Relaxed point defects in Al2Mo3O12 (Pbcn)

Each is one defect in a periodic cell, named by the atoms that it adds and removes. Nearby atoms may have rearranged, and its site needn't be the most stable one. Unless it was free, the lattice is the bulk crystal's, which may come from another functional.

Nb in place of one Mo atom (Al8Mo11NbO48, charge +1), loosely relaxed in r2SCAN:
68
Lattice="0 9.0476 0 0 0 9.1303 12.541 0 0" pbc="T T T"
Al 1.407 2.443 0.034
O 9.302 6.322 0.062
O 9.58 1.752 0.183
Al 4.812 6.811 0.324
O 12.412 1.7 0.707
O 8.078 3.799 0.74
O 6.523 6.182 0.74
O 10.86 8.345 0.672
Mo 10.842 0.986 1.123
Mo 8.102 5.517 1.083
O 7.159 1.314 1.17
O 1.155 3.843 1.2
O 11.671 5.888 1.206
O 5.082 8.362 1.36
O 4.097 5.922 1.859
Mo 12.511 4.718 2.192
Mo 6.271 0.263 2.264
O 1.459 8.975 2.684
O 8.412 5.748 2.803
O 10.57 1.094 2.865
O 11.368 3.579 2.882
O 7.414 8.203 3.021
O 5.461 1.227 3.487
Mo 4.422 5.488 3.541
O 0.796 5.557 3.493
O 2.215 7.956 3.469
O 4.501 3.74 3.694
O 5.982 6.159 3.976
Al 7.77 6.792 4.238
Al 10.976 2.299 4.263
Nb 1.628 0.618 4.507
O 0.184 1.755 4.456
O 9.235 2.883 4.454
O 9.537 7.436 4.517
O 3.085 1.667 4.628
O 3.174 6.079 4.673
Al 1.453 6.714 4.733
O 12.417 7.834 4.827
Al 4.794 2.282 4.885
O 6.516 2.98 5.216
O 8.096 5.365 5.422
O 10.559 0.891 5.531
Mo 10.761 8.203 5.494
Mo 8.101 3.609 5.599
O 11.413 3.664 5.552
O 7.192 7.883 5.639
O 5.179 0.85 6.12
O 0.947 5.645 6.138
O 1.998 8.219 6.11
O 4.171 3.322 6.375
Mo 12.409 4.391 6.776
Mo 6.358 8.819 6.869
O 10.63 7.615 7.143
O 8.45 3.19 7.279
O 0.818 3.157 7.627
O 7.543 0.741 7.747
O 11.342 5.187 7.899
O 5.528 7.729 7.969
Mo 1.82 8.14 7.96
Mo 4.479 3.544 8.087
O 4.531 5.264 8.414
O 0.332 7.361 8.408
O 1.766 0.754 8.466
O 6.034 2.841 8.47
Al 7.829 2.268 8.822
Al 11.038 6.806 8.81
O 3.107 7.361 8.819
O 3.185 2.789 9.068

Nb in place of one Mo atom (Al8Mo11NbO48, charge +2, atomic moments summing to 0.8 μB), loosely relaxed in r2SCAN:
68
Lattice="0 9.0476 0 0 0 9.1303 12.541 0 0" pbc="T T T"
O 9.311 6.305 0.047
Al 1.413 2.421 0.069
O 9.597 1.79 0.186
Al 4.832 6.81 0.316
O 10.84 8.351 0.646
O 6.536 6.21 0.725
O 12.443 1.658 0.751
O 8.056 3.797 0.755
Mo 10.837 0.987 1.119
Mo 8.102 5.52 1.075
O 7.15 1.289 1.16
O 1.133 3.849 1.216
O 11.685 5.917 1.253
O 5.042 8.353 1.396
O 4.122 5.885 1.841
Mo 12.524 4.74 2.232
Mo 6.238 0.281 2.271
O 1.75 0.22 2.47
O 8.414 5.782 2.79
O 10.595 1.09 2.87
O 11.391 3.593 2.925
O 2.093 8.089 3.026
O 7.37 8.233 3.062
O 5.406 1.286 3.458
Mo 4.396 5.51 3.538
O 0.822 5.586 3.542
O 4.355 3.772 3.784
O 5.976 6.12 3.978
Al 7.762 6.794 4.234
Al 10.953 2.297 4.267
Nb 1.614 0.595 4.51
O 0.215 1.741 4.451
O 9.226 2.852 4.47
O 9.548 7.461 4.486
O 3.136 6.301 4.554
O 3.066 1.603 4.703
O 12.471 7.821 4.747
Al 4.803 2.297 4.914
Al 1.405 6.62 4.902
O 6.492 3.043 5.201
O 8.148 5.371 5.399
O 10.608 0.862 5.53
Mo 10.791 8.174 5.461
Mo 8.095 3.621 5.598
O 11.414 3.623 5.582
O 7.206 7.848 5.665
O 5.218 0.849 6.09
O 1.975 8.166 6.059
O 0.983 5.562 6.255
O 4.134 3.281 6.411
Mo 12.389 4.317 6.843
Mo 6.376 8.818 6.872
O 10.67 7.542 7.091
O 8.43 3.211 7.283
O 7.569 0.745 7.733
O 0.78 3.054 7.653
O 11.346 5.132 7.966
O 5.508 7.76 7.978
Mo 1.828 8.113 7.951
Mo 4.464 3.533 8.116
O 4.534 5.259 8.41
O 0.336 7.361 8.426
O 1.798 0.724 8.458
O 6.017 2.821 8.48
Al 7.821 2.271 8.824
Al 11.032 6.789 8.825
O 3.089 7.328 8.832
O 3.171 2.786 9.113

Nb in place of one Mo atom (Al8Mo11NbO48, charge -1), loosely relaxed in r2SCAN:
68
Lattice="0 9.0476 0 0 0 9.1303 12.541 0 0" pbc="T T T"
O 9.474 1.641 0.051
O 9.324 6.156 0.08
Al 1.5 2.234 0.312
Al 4.766 6.812 0.335
O 12.247 1.619 0.659
O 6.533 6.157 0.705
O 8.022 3.708 0.86
O 10.755 8.229 0.858
Mo 10.7 0.927 1.095
O 7.083 1.22 1.078
Mo 8.089 5.449 1.108
O 11.736 5.773 1.105
O 1.159 3.708 1.48
O 5.087 8.243 1.531
O 2.174 1.219 1.635
O 4.115 5.782 1.769
Mo 6.305 0.215 2.29
Mo 12.505 4.717 2.284
O 10.322 1.241 2.783
O 8.417 5.749 2.812
O 11.252 3.718 3.015
O 7.516 8.226 3.045
Nb 1.825 0.902 3.436
O 5.548 1.21 3.508
Mo 4.469 5.445 3.467
O 0.763 5.655 3.528
O 4.617 3.708 3.668
O 1.759 8.11 3.704
O 0.185 1.661 3.863
O 6.008 6.194 3.885
Al 11.061 2.249 4.228
Al 7.772 6.789 4.253
O 3.121 1.665 4.524
O 3.217 6.053 4.53
O 9.322 2.876 4.635
O 9.485 7.39 4.644
Al 4.758 2.257 4.873
Al 1.499 6.769 4.862
O 6.545 2.881 5.258
O 12.267 7.406 5.29
O 10.745 0.807 5.425
O 8.013 5.337 5.415
O 11.684 3.332 5.654
Mo 8.093 3.593 5.661
O 7.081 7.835 5.652
Mo 10.714 8.116 5.678
O 5.098 0.83 6.108
O 1.187 5.324 6.087
O 4.181 3.353 6.311
O 2.159 7.751 6.353
Mo 12.518 4.303 6.852
Mo 6.291 8.837 6.86
O 8.418 3.296 7.371
O 10.376 7.809 7.384
O 7.498 0.818 7.624
O 11.333 5.345 7.646
O 0.767 3.287 8.042
Mo 4.47 3.638 8.019
Mo 1.817 8.137 8.031
O 5.498 7.844 8.073
O 1.733 0.838 8.176
O 4.538 5.38 8.281
O 6.011 2.902 8.459
O 0.259 7.438 8.462
Al 7.767 2.268 8.811
Al 11.052 6.792 8.827
O 3.191 2.943 8.99
O 3.073 7.462 9.068

Nb in place of one Mo atom (Al8Mo11NbO48, charge +3), loosely relaxed in r2SCAN:
68
Lattice="0 9.0476 0 0 0 9.1303 12.541 0 0" pbc="T T T"
O 9.278 6.285 0.003
Al 1.365 2.357 0.09
O 3.039 7.378 0.057
O 9.4 1.661 0.178
Al 4.755 6.768 0.376
O 12.208 1.733 0.49
O 6.519 6.223 0.711
O 10.802 8.285 0.723
O 8.05 3.814 0.803
Mo 10.741 0.956 1.046
Mo 8.094 5.55 1.085
O 1.113 3.887 1.154
O 11.577 5.817 1.196
O 7.029 1.427 1.388
O 5.126 8.358 1.353
O 1.969 1.494 1.761
O 4.16 5.882 1.953
Mo 0.01 4.773 2.203
Mo 6.164 0.276 2.355
O 10.595 1.195 2.799
O 1.1 1.576 2.836
O 8.413 5.882 2.794
O 11.481 3.607 3.016
O 7.282 8.292 3.187
O 0.942 5.712 3.371
Nb 2.836 0.702 3.548
O 4.893 1.032 3.506
Mo 4.466 5.359 3.599
O 4.352 3.577 3.741
O 2.182 8.103 3.794
O 6.04 6.01 4.044
Al 10.816 2.348 4.201
Al 7.777 6.774 4.326
O 9.145 2.833 4.507
O 9.479 7.517 4.601
O 3.266 6.026 4.684
Al 1.544 6.73 4.865
O 12.34 7.439 4.995
O 2.912 1.627 5.073
Al 4.705 2.344 5.104
O 6.444 2.952 5.162
O 10.984 0.878 5.296
O 11.59 3.362 5.515
O 8.125 5.326 5.468
Mo 10.828 8.169 5.523
Mo 8.018 3.581 5.641
O 7.135 7.823 5.749
O 1.078 5.339 5.988
O 5.176 0.873 6.162
O 4.152 3.435 6.446
O 2.116 7.715 6.402
Mo 12.45 4.284 6.743
Mo 6.271 8.773 6.954
O 10.596 7.784 7.223
O 8.332 3.125 7.308
O 0.847 3.165 7.708
O 11.329 5.232 7.712
O 7.379 0.672 7.944
O 5.341 7.693 7.971
Mo 1.813 8.026 8.111
Mo 4.429 3.568 8.173
O 1.725 0.725 8.403
O 4.426 5.273 8.513
O 0.294 7.273 8.525
O 5.982 2.857 8.564
Al 11.03 6.77 8.777
Al 7.725 2.284 8.901
O 3.155 2.76 9.094

Nb in place of one Mo atom (Al8Mo11NbO48, atomic moments summing to 0.8 μB), loosely relaxed in r2SCAN:
68
Lattice="0 9.0476 0 0 0 9.1303 12.541 0 0" pbc="T T T"
O 9.477 1.637 0.042
O 9.326 6.155 0.083
Al 1.487 2.243 0.289
Al 4.774 6.815 0.328
O 12.259 1.606 0.685
O 6.531 6.157 0.7
O 8.024 3.708 0.863
O 10.759 8.226 0.859
Mo 10.696 0.924 1.09
O 7.079 1.221 1.079
Mo 8.086 5.449 1.109
O 11.748 5.759 1.087
O 1.176 3.695 1.496
O 5.079 8.243 1.533
O 2.174 1.233 1.652
O 4.117 5.777 1.768
Mo 6.295 0.221 2.289
Mo 12.523 4.724 2.274
O 10.324 1.244 2.783
O 8.412 5.754 2.814
O 11.289 3.706 3.016
O 7.502 8.231 3.048
Nb 1.835 0.936 3.43
O 5.52 1.215 3.506
Mo 4.461 5.443 3.46
O 0.775 5.672 3.519
O 4.557 3.7 3.678
O 1.728 8.114 3.746
O 0.168 1.625 3.879
O 6.002 6.169 3.88
Al 11.015 2.265 4.221
Al 7.766 6.795 4.25
O 3.115 1.686 4.54
O 3.205 6.114 4.503
O 9.313 2.895 4.635
O 9.483 7.403 4.646
Al 4.798 2.273 4.89
Al 1.486 6.716 4.914
O 6.545 2.9 5.255
O 12.28 7.412 5.255
O 10.776 0.808 5.401
O 8.011 5.356 5.426
O 11.685 3.323 5.637
O 7.064 7.845 5.642
Mo 8.09 3.615 5.67
Mo 10.717 8.116 5.669
O 5.069 0.834 6.098
O 1.191 5.292 6.098
O 4.18 3.361 6.309
O 2.154 7.741 6.355
Mo 12.494 4.292 6.853
Mo 6.274 8.843 6.853
O 8.414 3.304 7.373
O 10.387 7.819 7.371
O 7.476 0.829 7.615
O 11.313 5.352 7.62
Mo 4.459 3.64 8.022
Mo 1.814 8.124 8.04
O 0.722 3.274 8.051
O 5.484 7.849 8.063
O 1.726 0.825 8.198
O 4.52 5.38 8.286
O 6.001 2.913 8.463
O 0.255 7.425 8.458
Al 7.761 2.273 8.815
Al 11.038 6.791 8.823
O 3.172 2.933 8.982
O 3.062 7.457 9.086

Zn in place of one Al atom (Al7Mo12O48Zn, charge +1), loosely relaxed in r2SCAN:
68
Lattice="0 9.0476 0 0 0 9.1303 12.541 0 0" pbc="T T T"
O 2.981 7.42 0
O 9.518 1.574 0.125
O 9.151 6.543 0.139
Zn 1.66 1.847 0.23
Al 4.722 6.767 0.31
O 1.243 4.407 0.628
O 8.259 3.823 0.705
O 6.426 6.018 0.672
O 12.257 1.941 0.794
O 11.144 8.305 0.8
Mo 10.828 0.988 1.128
Mo 8.045 5.523 1.094
O 11.266 5.57 1.149
O 7.126 1.402 1.272
O 5.179 8.286 1.329
O 4.083 5.87 1.856
O 2.23 1.461 2.045
Mo 12.529 4.821 2.063
Mo 6.288 0.227 2.278
O 10.514 1.304 2.837
O 8.255 5.718 2.839
O 7.47 8.21 3.041
O 0.792 5.978 3.071
O 11.846 3.645 3.152
O 5.347 1.052 3.51
Mo 4.416 5.407 3.513
O 4.703 3.667 3.569
Mo 1.952 0.99 3.706
O 2.045 8.272 3.832
O 5.856 6.279 4.025
O 0.339 1.524 4.187
Al 11.174 2.243 4.343
Al 7.682 6.79 4.297
O 2.991 5.824 4.485
O 9.645 3.211 4.622
O 3.132 1.789 4.727
O 9.465 7.322 4.66
Al 4.952 2.28 4.845
Al 1.445 6.795 4.753
O 6.811 2.707 4.983
O 12.293 7.619 5.009
O 10.587 0.847 5.402
O 7.885 5.322 5.483
Mo 8.204 3.591 5.59
Mo 10.709 8.152 5.576
O 7.13 7.929 5.676
O 0.683 5.399 5.835
O 11.857 3.101 6.078
O 5.155 0.927 6.181
O 4.557 3.528 6.181
O 2.126 7.463 6.377
Mo 6.256 8.812 6.917
Mo 12.328 4.476 7.015
O 8.436 3.104 7.263
O 10.566 7.841 7.309
O 10.865 5.25 7.556
O 7.395 0.696 7.883
Mo 4.553 3.569 7.949
O 5.361 7.675 7.926
Mo 1.658 7.746 8.037
O 1.196 0.371 8.173
O 4.306 5.245 8.422
O 0.231 6.685 8.396
O 6.106 2.989 8.525
O 0.789 3.791 8.533
O 3.274 2.548 8.585
Al 10.896 6.841 8.814
Al 7.813 2.261 8.863

Zn in place of one Al atom (Al7Mo12O48Zn, atomic moments summing to 0.9 μB), relaxed in r2SCAN:
68
Lattice="0 9.0476 0 0 0 9.1303 12.541 0 0" pbc="T T T"
O 9.388 1.432 0.029
O 3.1 7.583 0.043
O 9.288 6.36 0.143
Zn 1.522 2.273 0.288
Al 4.767 6.782 0.294
O 12.105 1.833 0.611
O 6.491 6.005 0.596
O 8.265 3.749 0.777
O 11.011 8.227 0.904
O 11.622 5.523 1.023
Mo 10.702 0.924 1.078
Mo 8.09 5.47 1.082
O 7.062 1.421 1.202
O 5.28 8.238 1.37
O 1.354 3.793 1.691
O 2.056 1.054 1.772
O 4.133 5.845 1.801
Mo 6.341 0.247 2.287
Mo 0.047 4.784 2.306
O 10.379 1.351 2.762
O 8.282 5.746 2.816
O 7.59 8.297 3.047
O 11.556 3.753 3.299
O 0.757 6.06 3.284
Mo 1.832 0.952 3.516
O 5.393 1.101 3.497
Mo 4.478 5.469 3.482
O 4.785 3.741 3.662
O 0.213 1.498 3.949
O 5.915 6.387 3.927
O 2.01 8.3 3.915
Al 11.036 2.241 4.285
Al 7.736 6.812 4.277
O 3.042 1.884 4.396
O 3.123 5.956 4.486
O 9.377 3.043 4.574
O 9.51 7.21 4.721
Al 4.812 2.262 4.848
Al 1.483 6.778 4.85
O 6.631 2.669 5.228
O 12.326 7.589 5.227
O 10.547 0.765 5.329
O 7.805 5.304 5.439
Mo 8.085 3.57 5.639
O 7.144 7.96 5.637
Mo 10.707 8.098 5.669
O 0.914 5.273 5.79
O 11.682 3.042 5.867
O 4.939 0.779 6.063
O 4.271 3.353 6.269
O 2.195 7.523 6.413
Mo 12.445 4.294 6.84
Mo 6.183 8.831 6.827
O 8.501 3.184 7.305
O 10.494 7.852 7.406
O 11.195 5.327 7.569
O 7.242 0.833 7.752
O 5.422 7.679 7.91
Mo 4.511 3.621 8.004
O 1.515 0.692 8.073
O 0.944 3.597 8.053
Mo 1.801 8.017 8.057
O 4.274 5.34 8.346
O 6.145 3.147 8.44
O 0.324 7.165 8.512
Al 7.783 2.291 8.819
Al 11.058 6.754 8.844
O 3.424 2.643 8.95

Zn in place of one Al atom (Al15Mo24O96Zn, charge -1), relaxed in r2SCAN:
136
Lattice="0 9.0476 9.1303 0 9.0476 -9.1303 -12.541 9.0476 0" pbc="T T T"
O -4.52 12.769 -8.292
Mo -1.878 9.923 -7.996
O -8.412 14.812 -7.352
O -2.212 10.244 -6.289
O -1.234 12.741 -6.085
Mo -8.079 14.492 -5.653
O -11.766 14.786 -5.645
Mo -10.7 18.995 -5.605
O -7.995 12.748 -5.431
O -10.774 17.248 -5.363
O -12.284 19.709 -5.278
O -6.528 15.21 -5.238
Al -1.483 11.295 -4.912
Al -4.763 15.837 -4.881
O -9.33 15.175 -4.629
O -3.074 7.423 -4.478
O -3.197 11.938 -4.496
O -9.482 19.723 -4.549
Al -7.756 11.314 -4.24
Al -11.048 15.819 -4.232
O -0.273 7.424 -3.862
O -5.98 11.926 -3.881
O -1.752 9.87 -3.707
O -4.502 14.385 -3.721
O -5.486 7.825 -3.489
Mo -1.827 8.133 -3.456
O -0.792 12.335 -3.49
Mo -4.427 12.642 -3.469
O -5.464 16.874 -3.479
O -11.338 14.402 -3.06
O -7.464 9.864 -3.045
O -7.457 18.917 -3.04
O -8.401 12.351 -2.834
O -10.38 16.847 -2.779
Mo -0.053 4.353 -2.32
Mo -6.264 8.83 -2.278
Mo -0.012 13.339 -2.286
Mo -6.251 17.888 -2.279
O -4.063 12.324 -1.774
O -2.179 16.867 -1.756
O -2.156 7.858 -1.747
O -1.271 5.401 -1.578
O -5.048 9.852 -1.516
O -1.218 14.38 -1.533
O -5.044 18.92 -1.526
O -7.055 7.83 -1.073
O -11.839 12.441 -1.106
Mo -8.009 12.7 -1.141
O -7.041 16.918 -1.053
Mo -10.716 17.165 -1.082
O -11.755 21.393 -1.074
Mo -8.079 21.695 -1.088
O -10.736 9.79 -0.968
O -7.954 14.451 -0.904
O -10.78 18.909 -0.841
O -6.451 11.979 -0.741
O -12.275 16.467 -0.681
O -6.526 20.98 -0.685
O -12.289 25.499 -0.702
Al -1.504 6.781 -0.33
Al -4.754 11.311 -0.329
Al -1.489 15.833 -0.326
Al -4.76 20.357 -0.318
O -9.471 7.393 -0.059
O -9.179 12.018 -0.077
O -9.471 16.462 -0.058
O -9.327 20.987 -0.07
O -3.236 6.188 0.063
O -3.05 10.677 0.075
O -3.202 15.173 0.055
O -3.084 19.719 0.078
Al -7.774 6.797 0.329
Zn -11.003 11.315 0.347
Al -7.751 15.837 0.31
Al -11.039 20.358 0.32
O -6.015 6.163 0.698
O -0.256 10.671 0.694
O -5.984 15.213 0.689
O -0.339 1.554 0.759
O -1.75 8.228 0.853
O -4.5 12.75 0.857
O -1.804 17.224 0.867
O -0.818 5.721 1.034
Mo -4.456 5.461 1.095
Mo -1.813 9.966 1.101
O -5.474 10.275 1.076
Mo -4.437 14.492 1.097
O -0.786 14.766 1.06
O -5.494 19.316 1.076
O -7.464 8.24 1.521
O -7.479 17.274 1.525
O -11.326 21.798 1.519
O -11.289 12.871 1.671
O -8.391 14.782 1.735
O -10.388 19.331 1.768
O -10.256 10.192 1.871
Mo -0.043 4.776 2.31
Mo -6.265 9.275 2.284
Mo 0 13.78 2.275
Mo -6.275 18.311 2.283
O -4.118 5.771 2.797
O -2.147 10.274 2.803
O -4.112 14.815 2.801
O -1.214 12.745 3.021
O -5.067 17.282 3.046
O -5.062 8.243 3.057
Mo -8.094 14.477 3.444
O -7.063 10.265 3.493
O -11.882 14.883 3.529
Mo -10.72 19.027 3.473
O -7.062 19.309 3.493
O -8.016 12.739 3.706
O -10.786 17.291 3.724
O -6.549 15.204 3.878
O -12.279 19.729 3.881
Al -1.503 11.319 4.243
Al -4.78 15.838 4.242
O -9.375 15.162 4.427
O -9.47 19.732 4.488
O -3.05 7.414 4.636
O -3.231 11.938 4.609
Al -7.776 11.304 4.89
Al -11.063 15.83 4.885
O -0.256 7.473 5.31
O -6.012 11.939 5.25
O -1.783 9.882 5.419
O -4.526 14.387 5.404
O -0.828 12.371 5.608
Mo -1.831 8.143 5.679
Mo -4.456 12.646 5.652
O -11.355 14.364 6.068
O -8.4 12.355 6.337
O -10.341 16.78 6.306
O -4.12 12.338 7.354
Mo -10.707 17.118 8.005
O -8.005 14.384 8.296

As in place of one Mo atom (Al8AsMo11O48, charge -1), relaxed in r2SCAN:
68
Lattice="0 9.0476 0 0 0 9.1303 12.541 0 0" pbc="T T T"
O 9.47 1.623 0.069
O 9.336 6.15 0.055
Al 4.763 6.759 0.297
Al 1.527 2.249 0.449
O 12.26 1.668 0.672
O 6.536 6.138 0.652
O 8.023 3.698 0.825
O 10.784 8.237 0.857
Mo 10.727 0.935 1.1
O 7.062 1.212 1.077
Mo 8.091 5.439 1.071
O 11.734 5.763 1.107
O 1.215 3.762 1.539
O 5.084 8.205 1.475
O 4.125 5.74 1.747
O 2.145 1.239 1.85
Mo 6.253 0.204 2.267
Mo 0.01 4.779 2.316
O 10.406 1.264 2.795
O 8.413 5.759 2.773
O 11.355 3.752 3.101
O 7.458 8.231 3.057
O 5.423 1.197 3.446
As 1.792 0.951 3.483
Mo 4.433 5.455 3.462
O 0.807 5.812 3.485
O 4.494 3.719 3.732
O 1.747 8.32 3.671
O 0.306 1.641 3.876
O 6 6.152 3.853
Al 7.763 6.766 4.235
Al 11.171 2.245 4.253
O 2.947 1.629 4.51
O 3.214 6.203 4.48
O 9.37 2.861 4.644
O 9.468 7.397 4.639
Al 4.633 2.194 4.831
Al 1.512 6.933 4.832
O 6.522 2.824 5.197
O 12.265 7.44 5.254
O 10.779 0.809 5.419
O 7.996 5.288 5.364
Mo 8.073 3.54 5.616
O 7.061 7.793 5.641
O 11.783 3.3 5.696
Mo 10.71 8.121 5.665
O 5.048 0.769 6.044
O 1.211 5.394 6.064
O 4.109 3.224 6.342
O 2.139 7.866 6.349
Mo 6.252 8.805 6.825
Mo 0.066 4.322 6.867
O 8.387 3.247 7.332
O 10.393 7.805 7.373
O 7.455 0.779 7.614
O 11.388 5.341 7.648
Mo 4.445 3.566 8.036
O 5.458 7.798 8.023
O 0.871 3.341 8.087
Mo 1.823 8.151 8.057
O 1.779 0.835 8.344
O 4.523 5.315 8.255
O 6.006 2.865 8.44
O 0.263 7.451 8.463
Al 7.764 2.237 8.792
Al 11.065 6.787 8.82
O 3.064 7.393 9.048
O 3.24 2.883 9.109

As in place of one Mo atom (Al8AsMo11O48, charge +1), loosely relaxed in r2SCAN:
68
Lattice="0 9.0476 0 0 0 9.1303 12.541 0 0" pbc="T T T"
O 9.472 1.616 0.077
O 9.345 6.154 0.064
Al 4.776 6.756 0.292
Al 1.518 2.269 0.405
O 6.538 6.147 0.646
O 12.277 1.675 0.68
O 8.028 3.702 0.818
O 10.816 8.239 0.848
Mo 10.737 0.933 1.092
O 7.059 1.22 1.083
Mo 8.09 5.443 1.071
O 11.746 5.742 1.087
O 1.234 3.745 1.541
O 5.076 8.212 1.473
O 4.135 5.739 1.751
O 2.143 1.237 1.852
Mo 6.242 0.214 2.267
Mo 0.027 4.78 2.303
O 10.446 1.256 2.801
O 8.399 5.765 2.777
O 11.397 3.74 3.11
O 7.432 8.241 3.068
O 5.399 1.222 3.44
As 1.795 0.966 3.484
Mo 4.427 5.458 3.461
O 0.824 5.834 3.46
O 4.431 3.716 3.749
O 1.737 8.334 3.705
O 0.312 1.63 3.948
O 5.998 6.121 3.868
Al 7.757 6.775 4.233
Al 11.102 2.262 4.256
O 2.965 1.63 4.505
O 3.203 6.25 4.46
O 9.363 2.876 4.634
O 9.466 7.414 4.635
Al 4.707 2.223 4.855
Al 1.5 6.879 4.874
O 6.514 2.86 5.191
O 12.274 7.441 5.219
O 10.8 0.816 5.408
O 8.013 5.304 5.382
Mo 8.074 3.561 5.625
O 7.057 7.79 5.644
O 11.785 3.282 5.683
Mo 10.712 8.12 5.654
O 5.048 0.776 6.027
O 1.207 5.373 6.045
O 4.101 3.219 6.34
O 2.13 7.853 6.347
Mo 6.248 8.805 6.825
Mo 0.056 4.311 6.859
O 8.389 3.245 7.33
O 10.409 7.797 7.357
O 7.443 0.783 7.616
O 11.385 5.325 7.637
Mo 4.443 3.562 8.038
O 5.439 7.804 8.016
O 0.871 3.327 8.073
Mo 1.824 8.129 8.062
O 4.51 5.307 8.261
O 1.771 0.818 8.373
O 6.003 2.871 8.436
O 0.268 7.42 8.454
Al 7.759 2.238 8.8
Al 11.052 6.784 8.814
O 3.234 2.866 9.114
O 3.057 7.378 9.058

As in place of one Mo atom (Al8AsMo11O48, atomic moments summing to 0.9 μB), loosely relaxed in r2SCAN:
68
Lattice="0 9.0476 0 0 0 9.1303 12.541 0 0" pbc="T T T"
O 9.339 6.15 0.049
O 9.473 1.617 0.07
Al 4.77 6.755 0.291
Al 1.524 2.253 0.409
O 6.539 6.141 0.641
O 12.274 1.661 0.673
O 8.029 3.698 0.824
O 10.801 8.233 0.85
Mo 10.735 0.929 1.088
O 7.062 1.202 1.08
Mo 8.091 5.44 1.065
O 11.729 5.731 1.09
O 1.227 3.743 1.543
O 5.07 8.2 1.484
O 4.141 5.723 1.745
O 2.161 1.237 1.849
Mo 6.233 0.211 2.269
Mo 0.028 4.777 2.302
O 10.443 1.257 2.795
O 8.405 5.773 2.768
O 11.407 3.733 3.124
O 7.42 8.243 3.087
O 5.384 1.227 3.425
O 0.828 5.835 3.449
As 1.823 0.979 3.464
Mo 4.425 5.455 3.46
O 1.696 8.342 3.708
O 4.406 3.721 3.761
O 0.319 1.606 3.948
O 6.001 6.109 3.864
Al 7.755 6.766 4.234
Al 11.099 2.258 4.259
O 3.208 6.28 4.443
O 2.956 1.589 4.552
O 9.353 2.86 4.631
O 9.467 7.401 4.629
Al 4.696 2.219 4.852
Al 1.496 6.863 4.878
O 6.507 2.86 5.186
O 12.27 7.428 5.219
O 10.802 0.798 5.396
O 8.019 5.295 5.375
Mo 8.069 3.551 5.62
O 11.774 3.263 5.697
O 7.064 7.769 5.658
Mo 10.711 8.107 5.652
O 5.066 0.766 6.016
O 1.209 5.35 6.031
O 4.101 3.208 6.349
O 2.128 7.836 6.354
Mo 6.254 8.799 6.826
Mo 0.054 4.3 6.859
O 8.384 3.241 7.327
O 10.406 7.795 7.357
O 7.452 0.777 7.613
O 11.387 5.33 7.626
Mo 4.446 3.561 8.042
O 5.437 7.811 8.023
O 0.867 3.329 8.079
Mo 1.821 8.128 8.066
O 4.518 5.31 8.253
O 1.781 0.814 8.354
O 6.005 2.864 8.446
O 0.263 7.424 8.465
Al 7.76 2.233 8.799
Al 11.057 6.778 8.815
O 3.236 2.874 9.113
O 3.053 7.37 9.065

As in place of one Mo atom (Al8AsMo11O48, charge +3), loosely relaxed in r2SCAN:
68
Lattice="0 9.0476 0 0 0 9.1303 12.541 0 0" pbc="T T T"
O 9.467 1.617 0.072
O 9.347 6.157 0.06
Al 4.775 6.753 0.293
Al 1.507 2.275 0.392
O 6.538 6.15 0.637
O 12.275 1.681 0.66
O 8.031 3.705 0.807
O 10.817 8.24 0.839
Mo 10.737 0.936 1.081
O 7.072 1.229 1.09
Mo 8.089 5.447 1.065
O 11.739 5.748 1.094
O 5.089 8.224 1.448
O 1.23 3.753 1.52
O 4.143 5.757 1.762
O 2.111 1.253 1.862
Mo 6.245 0.219 2.267
Mo 0.032 4.787 2.301
O 10.462 1.269 2.791
O 8.39 5.771 2.774
O 11.413 3.734 3.118
O 7.426 8.243 3.082
O 5.391 1.225 3.434
As 1.793 0.97 3.5
Mo 4.429 5.466 3.473
O 0.842 5.836 3.452
O 1.739 8.34 3.716
O 4.432 3.721 3.765
O 6.002 6.122 3.885
O 0.31 1.634 3.972
Al 7.76 6.773 4.233
Al 11.098 2.265 4.256
O 2.969 1.644 4.501
O 3.208 6.261 4.469
O 9.363 2.862 4.633
O 9.463 7.412 4.633
Al 4.711 2.226 4.853
Al 1.501 6.876 4.875
O 6.512 2.86 5.182
O 12.273 7.438 5.199
O 10.811 0.815 5.394
O 8.023 5.299 5.371
Mo 8.073 3.555 5.622
O 7.062 7.783 5.65
Mo 10.716 8.114 5.647
O 11.774 3.283 5.687
O 5.049 0.77 6.009
O 1.201 5.373 6.032
O 4.111 3.201 6.35
O 2.118 7.844 6.353
Mo 6.241 8.799 6.823
Mo 0.056 4.31 6.857
O 8.378 3.237 7.328
O 10.421 7.793 7.351
O 7.426 0.779 7.628
O 11.393 5.326 7.647
O 5.423 7.788 8.003
O 0.887 3.323 8.059
Mo 4.441 3.552 8.051
Mo 1.823 8.122 8.07
O 4.497 5.298 8.28
O 1.765 0.813 8.387
O 6.003 2.867 8.449
O 0.269 7.412 8.468
Al 7.759 2.238 8.8
Al 11.051 6.786 8.814
O 3.234 2.84 9.121
O 3.058 7.375 9.066
